Relaxed structures: F-43m LiZnP(110) on I-42d CuGaSe2(110)

2 cells of LiZnP(110) on 1 of CuGaSe2(110), with [1-12] along [1-11]; the film is strained by −1.7% and −3.0% in the plane and +1.1% along its normal. The learned potential PET-MAD placed the film on the substrate, for up to three pairs of terminations. DFT then relaxed up to 6 Å on each side of the interface, with the rest of the substrate held and the rest of the film rigid, and the same atoms of each slab alone.

The interface (12 Cu, 12 Ga, 22 Li, 22 P, 24 Se and 22 Zn atoms), relaxed in r2SCAN+rVV10:
114
Lattice="6.7912 0 0 -2.1829 6.4309 0 0 0 60.48" pbc="T T F"
Se 3.39 2.473 7.925
Se -1.146 5.7 8.266
Ga 3.076 0.388 8.845
Cu 5.298 3.41 8.87
Cu 2.5 3.028 10.066
Ga 6.724 0.004 10.264
Se 0.098 2.423 10.279
Se 2.306 5.522 10.274
Se 3.437 2.401 12.21
Ga -1.067 3.226 12.234
Cu 1.205 6.423 12.22
Se -1.071 5.647 12.254
Cu 0 0 14.213
Se 0.021 2.399 14.228
Ga 2.304 3.215 14.213
Se 2.343 5.639 14.198
Ga 3.396 0 16.191
Se 3.435 2.424 16.206
Cu -1.091 3.215 16.191
Se -1.07 5.615 16.176
Ga 0 0 18.169
Se 0.039 2.424 18.153
Cu 2.304 3.215 18.169
Se 2.326 5.615 18.184
Cu 3.396 0 20.147
Se 3.417 2.399 20.131
Ga -1.091 3.215 20.147
Se -1.052 5.639 20.162
Cu 0 0 22.125
Se 0.021 2.399 22.14
Ga 2.304 3.215 22.125
Se 2.343 5.639 22.109
Ga 3.396 0 24.102
Se 3.435 2.424 24.118
Cu -1.091 3.215 24.102
Se -1.07 5.615 24.087
Se 0.043 2.419 26.055
Cu 2.304 3.213 26.078
Se 2.331 5.604 26.078
Ga 4.61 6.422 26.084
Se 3.41 2.37 28.023
Ga 5.657 3.237 27.998
Cu 1.198 6.41 28.017
Se -1.061 5.644 28.087
Se 0.046 2.373 29.971
Ga 2.379 3.243 30.037
Se 2.331 5.649 29.988
Cu -2.123 6.334 30.178
P 3.42 2.397 31.985
P -1.051 5.607 32.032
Li 1.111 1.535 32.096
Zn 5.663 3.27 32.081
Li 3.473 4.899 32.07
Zn 1.154 6.405 32.058
Zn 2.286 3.223 34.032
Li 4.524 1.605 34.072
P 0.006 2.402 34.057
Li 0.03 4.838 34.068
P 2.321 5.635 34.071
Zn -2.163 6.395 34.052
Li 1.115 1.613 36.089
P 3.401 2.415 36.076
Zn 5.683 3.214 36.096
Li 3.427 4.838 36.094
P -1.078 5.625 36.106
Zn 1.197 6.426 36.098
Li 4.514 1.619 38.124
P 0.01 2.411 38.125
Zn 2.289 3.212 38.123
Li 0.027 4.834 38.124
P 2.314 5.626 38.125
Zn 4.594 6.427 38.123
Li 1.119 1.619 40.158
P 3.406 2.411 40.159
Zn 5.685 3.212 40.157
Li 3.423 4.834 40.158
P -1.081 5.626 40.159
Zn 1.198 6.427 40.157
Li 4.514 1.619 42.192
P 0.01 2.411 42.193
Zn 2.289 3.212 42.191
Li 0.027 4.834 42.192
P 2.314 5.626 42.193
Zn 4.594 6.427 42.191
Li 1.119 1.619 44.226
P 3.406 2.411 44.227
Zn 5.685 3.212 44.225
Li 3.423 4.834 44.226
P -1.081 5.626 44.227
Zn 1.198 6.427 44.225
Li 4.514 1.619 46.261
P 0.01 2.411 46.261
Zn 2.289 3.212 46.26
Li 0.027 4.834 46.261
P 2.314 5.626 46.261
Zn 4.594 6.427 46.26
Zn 3.374 0.001 48.275
Li 1.115 1.623 48.285
P 3.401 2.416 48.273
Zn 5.678 3.217 48.275
Li 3.419 4.839 48.285
P -1.086 5.631 48.273
Li 4.542 1.601 50.258
P 0.037 2.395 50.338
Li 0.055 4.816 50.258
P 2.341 5.61 50.338
Zn 2.327 3.186 50.354
Zn -2.16 6.401 50.354
Zn 3.108 0.196 51.934
Zn 5.412 3.412 51.934
P 3.376 2.438 52.399
P -1.111 5.654 52.399
Li 1.034 1.688 52.587
Li 3.338 4.903 52.587

The strained slab of F-43m LiZnP(110) alone (22 Li, 22 P and 22 Zn atoms), relaxed in r2SCAN+rVV10:
66
Lattice="6.7912 0 0 -2.1829 6.4309 0 0 0 34.56" pbc="T T F"
Li 1.021 1.689 6.845
Li 3.325 4.904 6.845
P 3.383 2.428 7.048
P -1.103 5.643 7.048
Zn 3.107 0.193 7.541
Zn 5.411 3.408 7.541
P 0.038 2.392 9.132
Zn 2.327 3.184 9.095
P 2.342 5.607 9.132
Zn -2.159 6.399 9.095
Li 4.54 1.599 9.198
Li 0.053 4.814 9.197
Li 1.118 1.617 11.18
P 3.406 2.41 11.189
Zn 5.685 3.211 11.195
Li 3.423 4.833 11.18
P -1.081 5.626 11.189
Zn 1.198 6.426 11.195
Li 4.52 1.613 13.213
P 0.015 2.405 13.214
Zn 2.295 3.207 13.212
Li 0.032 4.829 13.213
P 2.32 5.621 13.214
Zn 4.599 6.422 13.212
Li 1.124 1.613 15.247
P 3.411 2.405 15.248
Zn 5.69 3.207 15.246
Li 3.428 4.829 15.247
P -1.076 5.621 15.248
Zn 1.203 6.422 15.246
Li 4.52 1.613 17.281
P 0.015 2.405 17.282
Zn 2.295 3.207 17.28
Li 0.032 4.829 17.281
P 2.32 5.621 17.282
Zn 4.599 6.422 17.28
Li 1.124 1.613 19.315
P 3.411 2.405 19.316
Zn 5.69 3.207 19.315
Li 3.428 4.829 19.315
P -1.076 5.621 19.316
Zn 1.203 6.422 19.315
Li 4.52 1.613 21.35
Zn 2.295 3.207 21.349
Li 0.032 4.829 21.35
Zn 4.599 6.422 21.349
P 0.015 2.405 21.35
P 2.32 5.621 21.35
Li 1.12 1.618 23.374
P 3.407 2.41 23.363
Zn 5.684 3.211 23.364
Li 3.424 4.833 23.374
P -1.081 5.625 23.363
Zn 1.196 6.427 23.364
Li 4.547 1.596 25.347
Li 0.06 4.811 25.347
P 0.042 2.389 25.427
Zn 2.332 3.181 25.443
P 2.346 5.604 25.427
Zn -2.155 6.396 25.443
Zn 3.113 0.191 27.023
Zn 5.417 3.406 27.023
P 3.382 2.433 27.488
P -1.105 5.648 27.488
Li 1.04 1.682 27.677
Li 3.344 4.898 27.677
